Relaxed structures: amorphous Al83Hf10Si7 oxide

A learned potential made each cell by melting and quenching, and DFT then relaxed it at 0 K.

A cell of the glass, with its volume free (Al32Hf4O62Si3), relaxed in r2SCAN+rVV10:
101
Lattice="10.4328 0 0 0 10.4328 0 0 0 10.4328" pbc="T T T"
Al 4.296 10.385 0.237
O 6.974 7.843 0.416
O 5.753 1.097 0.473
Si 8.588 3.806 0.544
O 5.245 5.874 0.7
Al 5.201 7.758 0.842
O 4.744 3.452 0.94
O 2.694 5.042 0.956
O 2.757 0.106 1.054
O 0.131 0.323 1.325
O 0.766 6.448 1.319
Al 8.329 8.48 1.263
O 8.542 2.428 1.473
O 9.118 4.826 1.66
Si 5.358 4.647 1.868
O 3.665 7.635 1.886
O 5.194 9.506 1.862
O 8.007 10.131 1.881
Al 6.346 0.399 1.979
Si 1.641 0.474 2.111
Al 9.187 0.964 2.226
O 1.563 1.978 2.624
O 6.711 4.304 2.635
Al 9.961 6.179 2.615
O 8.691 7.472 2.648
Hf 2.49 6.152 2.684
O 4.423 5.139 3.084
Al 4.442 8.487 3.284
O 1.463 9.857 3.334
Hf 8.35 3.535 3.379
O 5.963 7.489 3.355
O 6.416 1.209 3.497
O 0.829 6.995 3.688
O 9.262 1.671 3.824
O 1.701 4.634 3.789
Al 2.032 2.914 3.989
O 9.537 5.027 4.06
Al 7.64 7.633 4.185
Al 5.297 6.091 4.387
O 3.657 7.106 4.368
O 3.618 2.625 4.52
O 4.284 9.69 4.616
Hf 0.6 8.708 4.697
O 7.049 6.139 5.045
O 9.206 7.979 5.138
O 7.129 9.136 5.074
Hf 5.961 0.328 5.212
O 0.719 2.919 5.275
O 7.739 3.376 5.252
Al 0.526 4.804 5.274
Al 9.914 1.674 5.548
O 10.065 10.339 5.733
Al 4.346 3.48 5.8
O 4.562 5.234 5.807
Al 8.024 5.026 5.973
Al 3.174 6.675 6.049
O 1.988 8.277 5.982
Al 8.592 9.345 6.207
Al 3.441 9.382 6.232
O 5.55 2.182 6.27
O 1.935 5.426 6.324
O 9.661 5.301 6.559
O 7.576 0.501 6.668
O 2.608 0.387 6.947
Al 7.294 2.585 6.939
O 4.08 7.855 7.037
O 9.187 2.315 7.079
O 4.957 10.173 7.056
O 3.393 3.028 7.27
O 7.264 4.334 7.424
Al 4.198 1.376 7.498
Al 2.28 4.318 7.685
O 8.955 8.424 7.774
O 0.698 3.823 8.101
Al 5.207 8.464 8.258
Al 9.796 5.141 8.354
Al 7.458 0.417 8.493
O 6.091 6.879 8.493
Al 2.11 0.317 8.627
O 6.558 1.921 8.565
Al 10.107 2.386 8.603
O 6.769 9.29 8.701
Al 6.647 5.187 8.846
Al 10.315 8.074 8.849
O 5.149 4.128 9.015
O 2.798 5.359 9.023
O 0.463 6.442 9.011
O 1.071 9.352 9.038
O 8.35 6.04 9.065
Al 7.608 7.717 9.067
O 3.731 0.886 9.182
O 8.95 0.847 9.313
O 0.913 1.366 9.308
O 9.52 3.709 9.684
O 4.472 8.737 9.891
Al 5.828 2.72 10.023
Al 10.304 10.399 10.013
Al 4.02 4.781 10.195
Al 1.545 5.838 10.287
O 9.439 8.699 10.324
O 7.122 3.986 10.357

A cell of the glass, with its volume free (Al32Hf4O60Si2), relaxed in r2SCAN+rVV10:
98
Lattice="10.2806 0 0 0 10.2806 0 0 0 10.2806" pbc="T T T"
O 9.5 6.653 0.022
O 9.526 0.764 0.086
O 5.436 1.418 0.11
Al 7.927 7.751 0.28
O 2.381 4.129 0.524
O 7.195 9.372 0.58
Al 8.748 5.203 0.692
Al 3.207 5.668 0.681
O 4.891 6.387 0.702
O 2.273 1.42 0.932
Al 2.733 8.729 0.96
O 1.005 9.178 1.003
O 5.857 3.645 1.055
O 2.177 7.028 1.052
Al 0.602 0.62 1.335
O 7.338 6.125 1.253
O 10.115 2.418 1.632
Al 5.738 2 1.758
O 9.983 5.116 1.899
Al 5.553 5.236 1.864
O 8.721 8.09 1.94
Hf 0.405 7.149 2.031
O 3.824 5.054 2.292
Al 7.688 9.604 2.344
O 7.103 1.083 2.392
O 3.537 9.45 2.44
Al 2.871 0.829 2.818
O 4.379 1.745 2.77
Al 0.09 3.681 2.778
Al 7.425 6.922 3.019
O 6.429 8.44 3.003
O 1.1 0.514 3.055
O 6.279 5.536 3.464
Al 2.807 4.666 3.608
O 1.578 5.98 3.587
O 0.618 8.209 3.628
Al 4.811 8.912 3.587
O 1.542 3.375 3.669
O 8.789 10.169 3.692
O 9.03 3.554 3.95
O 8.758 6.512 4.035
Hf 8 1.794 4.117
O 6.258 2.778 4.248
Al 0.186 9.81 4.297
O 4.137 7.54 4.414
O 2.912 1.263 4.627
Al 4.575 2.028 4.616
O 4.041 3.867 4.588
O 5.125 10.13 4.842
Al 5.733 4.532 4.899
Al 8.808 5.064 4.945
Al 1.554 2.232 5.018
Al 0.965 6.97 4.979
O 0.006 1.364 5.237
O 0.068 5.399 5.758
Si 4.02 6.838 5.841
O 0.669 8.845 5.822
O 7.375 4.566 5.882
O 7.739 1.428 6.099
O 5.055 5.669 6.118
O 2.402 6.467 6.133
O 4.808 2.137 6.439
O 6.789 8.426 6.358
Al 5.224 9.206 6.366
O 1.903 3.114 6.556
Al 9.397 1.592 6.745
O 4.115 7.958 7.035
Al 0.663 4.309 7.085
Al 6.327 1.323 7.248
Al 3.249 1.994 7.326
O 9.446 3.285 7.294
Al 1.161 9.618 7.337
O 2.384 0.516 7.394
O 5.123 0.049 7.701
Al 7.538 7.767 7.705
O 9.965 0.306 7.753
O 8.504 6.258 7.796
Hf 7.649 4.355 7.868
Al 2.302 6.749 7.944
O 6.578 2.712 8.288
O 0.901 5.601 8.259
O 1.174 8.083 8.301
O 7.331 0.34 8.479
Al 10.027 6.961 8.637
O 5.976 4.909 8.944
O 8.822 8.421 8.859
O 3.634 2.698 9.015
O 3.453 6.086 9.035
Al 8.858 10.158 9.05
O 6.439 7.661 9.119
O 0.955 2.633 9.273
Al 5.158 6.438 9.273
Al 5.437 3.155 9.584
Hf 5.616 9.864 9.614
O 8.644 3.882 9.848
O 3.938 8.974 10.036
Si 2.337 2.701 10.122
Al 9.75 2.542 10.186

A cell of the glass, with its volume free (Al32Hf4O62Si3), relaxed in r2SCAN+rVV10:
101
Lattice="10.3657 0 0 0 10.3657 0 0 0 10.3657" pbc="T T T"
O 3.913 10.236 0.258
Si 6.444 7.489 0.382
O 5.323 2.794 0.528
O 0.063 8.578 0.595
O 7.598 8.577 0.617
O 6.959 5.943 0.85
Al 3.703 8.728 0.996
O 1.175 0.695 1.249
O 3.383 4.759 1.179
O 5.126 7.775 1.234
O 10.217 3.872 1.29
O 9.583 6.442 1.256
Al 8.778 2.833 1.357
Al 8.915 8.044 1.646
Al 0.845 9.472 1.942
O 7.384 3.68 2.041
Al 5.992 2.585 2.135
O 9.381 1.55 2.325
O 2.471 8.658 2.258
Al 10.215 5.296 2.379
O 6.751 1.107 2.609
O 2.403 2.627 2.621
Al 7.365 5.451 2.624
Al 0.788 1.68 2.823
Al 2.795 4.362 2.809
O 9.501 9.259 2.843
O 7.785 7.241 3.007
Al 8.32 0.362 3.137
O 1.41 5.495 3.087
O 4.146 0.268 3.221
O 4.848 2.832 3.458
O 8.942 5.1 3.545
O 1.15 10.339 3.662
Al 3.411 1.776 3.771
O 6.036 5.289 3.799
O 7.051 9.497 3.805
Al 5.758 0.302 4.088
Hf 2.897 9.211 4.236
O 0.628 2.49 4.355
O 3.428 4.788 4.397
Si 7.558 8.084 4.385
O 3.635 7.321 4.525
O 8.933 0.593 4.808
Al 5.108 6.405 4.85
O 1.203 8.088 4.894
Al 10.208 9.467 4.899
Hf 1.929 6.104 5.044
Hf 5.718 3.642 5.157
O 6.313 1.537 5.273
O 7.73 3.529 5.333
Al 8.93 4.821 5.305
O 4.761 9.549 5.278
O 2.879 1.152 5.369
O 6.426 7.494 5.358
O 8.819 8.319 5.419
O 0.262 5.039 5.694
Al 0.883 1.647 5.843
Al 8.148 1.849 5.808
O 5.195 5.449 6.315
O 0.513 10.296 6.394
O 8.224 5.882 6.482
O 9.79 2.591 6.607
O 4.435 3.167 6.63
O 2.327 5.251 6.932
Si 4.827 9.29 6.859
Al 3.437 1.805 7.081
O 1.823 2.544 7.132
Al 0.847 4.043 7.06
O 3.707 8.229 7.35
Al 3.982 4.754 7.354
Hf 7.878 7.529 7.362
O 6.371 9.161 7.413
O 4.373 0.313 7.576
O 7.87 1.529 7.575
O 8.798 9.279 8.133
Al 0.193 9.812 8.115
Al 7.406 10.362 8.266
Al 9.303 2.372 8.382
O 0.761 8.023 8.404
O 10.266 3.92 8.623
Al 2.466 8.488 8.58
O 6.738 4.129 8.791
O 1.98 10.174 8.81
O 3.933 2.199 8.896
O 10.287 1.041 9.009
O 8.86 6.516 9.015
O 3.845 4.882 9.119
O 6.4 7.074 9.109
Al 4.617 0.672 9.338
O 6.359 0.808 9.437
Al 7.393 5.555 9.459
Al 6.634 2.605 9.591
Al 1.462 1.107 9.941
Al 10.36 7.116 9.868
O 3.064 7.673 10.035
O 8.359 2.53 10.054
Al 0.728 4.098 10.133
O 1.253 5.77 10.074
O 1.952 2.848 10.185
Al 3.726 3.398 10.206
Al 3.007 5.947 10.261

A cell of the glass, with its volume free (Al32Hf4O62Si3), relaxed in r2SCAN+rVV10:
101
Lattice="10.3073 0 0 0 10.3073 0 0 0 10.3073" pbc="T T T"
O 9.345 5.756 0.336
Al 9.181 2.078 0.498
O 3.656 5.261 0.478
O 4.406 7.95 0.509
O 2.225 9.515 0.549
O 7.681 2.967 0.653
Al 8.443 9.053 0.738
Al 7.644 5.582 0.83
O 7.216 7.359 0.848
O 0.149 3.197 0.942
O 8.843 0.507 1.203
O 2.948 2.781 1.283
Si 5.794 8.02 1.391
Al 4.478 3.891 1.455
O 1.33 6.03 1.505
O 6.333 9.553 1.48
O 6.196 4.902 1.704
Al 10.267 4.931 1.673
Al 1.412 2.612 2.046
Hf 3.133 6.513 1.952
Si 2.195 9.977 2.1
O 5.597 2.499 2.288
O 8.526 4.721 2.319
O 1.211 0.913 2.403
Al 7.194 3.399 2.41
O 9.096 8.91 2.557
O 3.714 10.199 2.6
O 5.152 7.317 2.719
Hf 5.52 0.627 2.8
O 4.062 4.927 2.943
O 1.664 8.658 2.943
Al 8.862 0.38 3.03
O 8.418 2.223 3.083
O 0.985 3.854 3.189
Al 10.3 7.972 3.306
Al 5.653 5.703 3.509
O 9.988 6.27 3.521
O 7.278 0.044 3.852
Al 8.45 5.41 3.945
O 2.359 6.603 3.928
O 7.291 6.716 4.012
O 6.74 4.26 4.122
O 9.917 0.945 4.653
Al 8.935 2.441 4.748
Hf 1.219 5.15 4.66
O 5.117 1.033 4.765
Al 2.137 8.175 4.826
O 9.312 4.158 5.028
O 0.319 8.461 5.051
O 5.225 6.272 5.27
O 2.537 9.871 5.335
Al 6.496 7.568 5.361
Al 6.75 0.503 5.46
Al 1.001 0.515 5.735
O 7.429 2.208 5.693
O 5.554 9.077 5.726
Al 6.422 3.684 5.792
O 2.602 4.485 5.922
Al 4.18 10.289 5.852
O 0.05 6.045 6.132
O 2.732 7.264 6.2
Al 3.925 5.688 6.313
O 7.993 7.968 6.335
O 1.758 2 6.402
Al 9.744 7.697 6.431
O 4.852 3.84 6.51
Al 3.257 2.954 6.817
O 7.459 4.761 6.839
Al 9.367 4.756 6.848
O 7.351 0.017 7.029
O 4.193 1.244 7.144
O 0.257 0.241 7.336
O 10.038 3.403 7.571
Al 2.241 7.231 7.874
O 0.411 7.978 7.891
Al 6.85 8.742 7.872
Al 0.632 2.002 7.981
O 3.722 6.062 8.032
O 6.363 7.04 7.981
Si 7.315 5.797 8.128
O 8.925 6.117 8.176
Al 8.079 0.687 8.465
Al 5.217 0.834 8.513
O 5.299 9.39 8.524
O 2.816 3.412 8.552
O 2.643 8.818 8.562
O 6.689 1.808 8.705
O 1.458 6.065 9.051
O 9.451 1.458 9.172
Al 2.938 5.06 9.215
Hf 0.886 9.668 9.159
O 1.657 1.315 9.314
O 7.875 9.41 9.275
Al 10.154 6.758 9.425
O 6.964 4.931 9.456
Al 6.494 3.225 9.725
Al 3.876 9.266 9.749
O 4.179 0.725 9.931
Al 3.176 2.2 9.906
O 4.845 3.164 10.092
O 9.998 8.388 10.281

A cell of the glass, with its volume free (Al32Hf4O60Si2), relaxed in r2SCAN+rVV10:
98
Lattice="10.2918 0 0 0 10.2918 0 0 0 10.2918" pbc="T T T"
O 3.596 4.67 0.139
Si 4.25 7.9 0.195
Al 8.915 8.405 0.205
O 3.391 0.816 0.342
O 6.038 0.95 0.436
Al 6.519 2.604 0.503
Al 9.096 1.24 0.575
Hf 3.015 2.764 0.684
Al 0.467 5.157 0.654
Al 1.448 7.895 0.709
O 8.262 10.02 0.823
O 3.029 8.656 0.935
O 6.693 5.184 0.991
Al 4.915 5.114 1.245
O 5.103 3.229 1.323
O 5.006 6.938 1.256
O 0.097 8.847 1.283
O 7.988 2.377 1.382
O 1.534 6.323 1.363
O 1.239 3.621 1.659
Al 6.915 6.898 1.702
O 0.158 1.315 1.811
Al 6.701 10.212 1.802
Al 3.436 0.102 1.974
O 8.526 6.399 2.404
O 6.987 8.553 2.426
O 4.997 9.879 2.508
O 3.449 1.921 2.598
Al 0.379 9.978 2.612
Si 0.478 2.686 2.825
O 4.283 4.928 2.884
O 2.093 9.837 3.026
Al 7.853 2.464 3.142
Al 4.691 3.173 3.112
O 7.368 0.781 3.346
O 9.375 3.239 3.402
Al 5.566 8.51 3.557
O 6.408 3.293 3.731
O 6.144 6.687 3.736
O 3.935 7.872 4.011
O 9.69 10.103 4.009
O 1.338 2.223 4.075
Al 4.307 6.134 4.176
Hf 8.204 6.429 4.289
Al 2.698 9.016 4.583
Al 7.848 9.953 4.698
O 4.063 3.174 4.754
O 1.128 8.203 4.848
Al 2.824 1.887 4.886
O 2.65 5.592 5.012
O 6.123 9.411 5.031
O 8.575 8.188 5.101
O 3.436 0.26 5.2
O 10.002 5.681 5.152
Al 6.191 3.959 5.384
Al 1.219 6.511 5.409
O 7.715 4.802 5.54
Al 10.032 9.229 5.513
O 5.056 5.4 5.705
Al 3.38 4.281 6.017
O 8.615 0.151 6.25
Al 9.224 4.729 6.469
O 3.234 8.384 6.536
O 2.594 2.694 6.553
Hf 4.857 9.631 6.63
O 5.87 2.893 6.669
O 1.112 6.911 7.114
O 0.554 9.676 7.092
O 9.935 3.38 7.224
Al 5.03 6.263 7.412
O 5.793 7.861 7.454
O 3.609 5.059 7.606
Al 1.828 8.518 7.621
Al 9.302 0.076 7.856
O 8.959 5.844 7.861
O 6.078 0.037 8.098
O 3.501 0.263 8.059
Al 2.934 1.938 8.078
Al 5.75 3.481 8.247
O 6.112 5.269 8.377
Al 0.166 6.586 8.582
O 8.562 9.006 8.742
Al 0.045 3.032 8.848
Al 6.723 8.71 8.8
O 4.436 2.473 9.005
O 9.581 1.348 9.149
Al 2.879 5.516 9.114
O 1.189 5.224 9.207
O 3.759 7.042 9.182
O 1.188 8.075 9.233
O 1.754 2.557 9.265
O 7.111 3.282 9.328
Al 4.822 0.507 9.447
Hf 7.877 5.308 9.588
O 5.247 9.023 9.928
O 9.521 4.035 10.143
O 9.583 6.625 10.201
O 7.303 7.463 10.198
